Relaxed crystal structures

Sc2ZrN2 (Immm), relaxed in r2SCAN+rVV10:
{"group": "Immm", "cell": {"a": 3.217, "b": 4.468, "c": 9.805}, "sites": [["Sc", "4i", 0, 0, 0.3177], ["Zr", "2a", 0, 0, 0], ["N", "4j", 0.5, 0, 0.1655]]}

Hf3InN (Cmcm), relaxed in r2SCAN+rVV10:
{"group": "Cmcm", "cell": {"a": 3.316, "b": 11.695, "c": 9.032}, "sites": [["Hf", "4c", 0, 0.0347, 0.25], ["Hf", "8f", 0, 0.3775, 0.0362], ["In", "4c", 0, 0.7469, 0.25], ["N", "4a", 0, 0, 0]]}

Zr3GaN (Cmcm), relaxed in r2SCAN+rVV10:
{"group": "Cmcm", "cell": {"a": 3.392, "b": 11.369, "c": 8.829}, "sites": [["Zr", "4c", 0, 0.051, 0.25], ["Zr", "8f", 0, 0.3726, 0.0471], ["Ga", "4c", 0, 0.7473, 0.25], ["N", "4a", 0, 0, 0]]}
